Relaxed structures from a DFT study of the aqueous cleavage of the Si-N bond of Si(NH2)-NH at a corner of the cage Si4(NH)6, whose other corners bear H (a cluster model of silicon nitride) by F⁻; 3 further explicit waters

They can include metastable forms and fragments. Learned potentials proposed many of the starting structures.

The reactants' complex (1 F, 17 H, 7 N, 3 O and 4 Si atoms, charge -1, singlet), relaxed in B3LYP-D4 in a continuum of water:
32
pbc="F F F"
N -1.897 2.013 -0.392
Si -1.241 0.427 -0.317
N -0.39 0.145 1.167
Si 0.326 -1.428 1.351
N 1.473 -1.538 0.022
Si 0.738 -1.365 -1.56
N -0.546 -2.54 -1.703
Si -1.748 -2.47 -0.444
N -0.892 -2.64 1.076
N -2.398 -0.854 -0.526
N -0.046 0.194 -1.576
F 1.718 2.3 1.543
O 3.422 0.345 1.1
O -0.469 3.751 1.463
O 1.757 2.43 -1.116
H -2.821 2.148 0.021
H -1.879 2.47 -1.305
H 0.267 0.906 1.396
H 0.992 -1.603 2.654
H 2.067 -2.372 0.065
H 1.729 -1.529 -2.637
H -0.23 -3.491 -1.911
H -2.797 -3.498 -0.574
H -1.482 -2.849 1.886
H -3.28 -0.733 -0.023
H -0.4 0.413 -2.513
H 2.829 -0.283 0.631
H 2.822 1.108 1.311
H -0.976 3.209 0.817
H 0.383 3.25 1.549
H 1.773 2.432 -0.126
H 1.195 1.651 -1.329

The products' complex (1 F, 17 H, 7 N, 3 O and 4 Si atoms, charge -1, singlet), relaxed in B3LYP-D4 in a continuum of water:
32
pbc="F F F"
N 1.983 -2.915 -0.893
Si 0.801 -2.021 -1.723
N -0.662 -1.876 -0.841
Si -1.596 -0.397 -0.858
N -1.326 0.316 -2.417
Si 0.28 0.937 -2.598
N 0.496 2.211 -1.457
Si -0.091 2.153 0.173
N -1.031 0.72 0.326
N 1.11 2.14 1.426
N 1.26 -0.443 -2.207
F 0.534 -2.93 -3.055
O -0.354 1.819 3.918
O -1.547 -0.334 3.028
O 0.057 -2.158 2.096
H 2.754 -3.349 -1.397
H 2.269 -2.639 0.045
H -1.197 -2.737 -0.712
H -3.011 -0.764 -0.643
H -2.066 0.933 -2.757
H 0.552 1.47 -3.95
H 1.019 3.042 -1.733
H -0.836 3.41 0.446
H -1.206 0.415 1.305
H 1.772 1.361 1.427
H 2.255 -0.244 -2.093
H 1.628 3.009 1.563
H 0.184 1.998 3.112
H -2.47 -0.56 3.208
H -0.879 0.998 3.646
H -0.083 -2.082 1.133
H -0.597 -1.482 2.484

An intermediate (1 F, 17 H, 7 N, 3 O and 4 Si atoms, charge -1, singlet), relaxed in B3LYP-D4 in a continuum of water:
32
pbc="F F F"
N -0.122 1.724 2.281
Si 0.464 0.688 1.032
N -0.004 -1.038 0.86
Si 0.073 -1.754 -0.718
N 1.63 -1.327 -1.406
Si 1.89 0.413 -1.612
N 0.565 1.049 -2.548
Si -0.971 0.727 -1.792
N -1.157 -1.005 -1.693
N -0.84 1.312 -0.174
N 1.822 1.116 -0.045
F 1.725 0.137 2.263
O -3.343 1.2 0.954
O 3.309 -1.752 0.967
O -2.649 -1.385 1.792
H 0.239 1.689 3.228
H -1.014 2.202 2.213
H 0.508 -1.595 1.546
H -0.09 -3.221 -0.657
H 1.873 -1.879 -2.235
H 3.184 0.625 -2.294
H 0.617 0.83 -3.546
H -2.09 1.328 -2.551
H -2.108 -1.325 -1.491
H -2.425 1.233 0.526
H 2.721 1.037 0.433
H -3.05 -0.525 1.541
H -3.967 1.252 0.215
H 2.826 -1.701 0.11
H 2.831 -1.104 1.526
H -1.713 -1.285 1.47
H -0.734 2.332 -0.193

An intermediate (1 F, 17 H, 7 N, 3 O and 4 Si atoms, charge -1, singlet), relaxed in B3LYP-D4 in a continuum of water:
32
pbc="F F F"
N -2.922 -0.228 0.229
Si -1.643 -0.001 -0.898
N -0.576 0.761 0.74
Si 1.109 1.342 0.549
N 1.022 2.571 -0.656
Si 0.251 2.04 -2.13
N 1.195 0.661 -2.637
Si 1.266 -0.678 -1.524
N 1.95 -0.027 -0.063
N -0.361 -1.191 -1.2
N -1.35 1.508 -1.766
F -2.646 -0.631 -2.158
O -0.173 -1.107 2.839
O -0.385 -3.014 1.032
O 2.387 -1.392 2.71
H -3.76 -0.73 -0.048
H -2.822 -0.17 1.237
H -1.179 1.523 1.068
H 1.641 1.835 1.832
H 0.747 3.493 -0.309
H 0.24 3.108 -3.149
H 2.114 0.923 -3.004
H 2.071 -1.796 -2.054
H 2.207 -0.692 0.678
H -0.687 -1.845 -1.916
H -1.976 1.582 -2.57
H -0.602 -1.237 3.696
H -0.581 0.046 1.507
H -0.369 -2.435 0.233
H -0.337 -2.342 1.781
H 2.794 -0.617 3.122
H 1.376 -1.26 2.829

An intermediate (1 F, 17 H, 7 N, 3 O and 4 Si atoms, charge -1, singlet), relaxed in B3LYP-D4 in a continuum of water:
32
pbc="F F F"
N -0.764 2.436 0.027
Si -0.209 1.187 -1.007
N 1.456 0.567 -0.997
Si 1.781 -1.111 -1.288
N 0.764 -1.657 -2.592
Si -0.954 -1.432 -2.378
N -1.334 -2.352 -0.943
Si -0.426 -1.87 0.44
N 1.257 -2.018 0.107
N -0.701 -0.107 0.571
N -1.251 0.241 -2.075
F 0.144 2.353 -2.232
O 0.423 0.758 3.057
O 2.589 1.124 1.606
O -1.834 2.012 3.141
H -0.736 3.404 -0.275
H -1.086 2.331 0.984
H 2.036 1.167 -1.589
H 3.213 -1.332 -1.569
H 1.006 -2.598 -2.915
H -1.724 -1.911 -3.543
H -2.326 -2.526 -0.765
H -0.836 -2.561 1.676
H 1.864 -1.977 0.929
H -0.233 0.25 1.441
H -1.449 0.761 -2.931
H -2.488 1.413 2.753
H 0.449 -0.028 3.621
H 2.237 0.947 0.703
H 1.787 0.972 2.2
H -0.956 1.482 3.137
H -1.7 0.078 0.708

A reactant or product on its own (11 H, 7 N and 4 Si atoms, singlet), relaxed in B3LYP-D4 in a continuum of water:
22
pbc="F F F"
N 1.506 0.786 -2.602
Si 0.681 0.281 -1.203
N 1.225 1.241 0.159
Si 0.375 0.942 1.651
N 0.549 -0.749 2.038
Si 0.028 -1.826 0.765
N -1.65 -1.465 0.484
Si -1.979 0.188 0.04
N -1.327 1.165 1.329
N -1.042 0.502 -1.391
N 0.853 -1.385 -0.711
H 1.248 0.408 -3.512
H 2.505 0.98 -2.561
H 1.333 2.236 -0.056
H 0.85 1.814 2.743
H 1.448 -1.011 2.452
H 0.277 -3.238 1.115
H -2.102 -2.154 -0.122
H -3.419 0.436 -0.168
H -1.909 1.176 2.172
H -1.276 1.379 -1.864
H 1.824 -1.706 -0.758

A reactant or product on its own (1 F, 12 H, 7 N and 4 Si atoms, singlet), relaxed in B3LYP-D4 in a continuum of water:
24
pbc="F F F"
N -2.674 1.973 0.177
Si -2.283 0.518 -0.646
N -1.777 -0.659 0.514
Si -0.473 -1.79 0.516
N 0.034 -1.866 -1.136
Si 0.453 -0.324 -1.809
N -1.006 0.592 -1.813
N 1.673 0.317 -0.746
Si 2.128 -0.205 0.826
N 2.548 1.016 1.937
F 3.538 -1.03 0.704
N 0.907 -1.243 1.421
H -1.961 2.494 0.686
H -3.366 2.605 -0.223
H -3.555 0.17 -1.333
H -2.249 -0.555 1.414
H -0.896 -3.089 1.078
H 0.704 -2.613 -1.332
H 0.976 -0.408 -3.189
H -1.131 1.265 -2.57
H 2.097 1.202 -1.03
H 3.487 1.409 1.939
H 1.86 1.715 2.208
H 0.968 -1.494 2.409
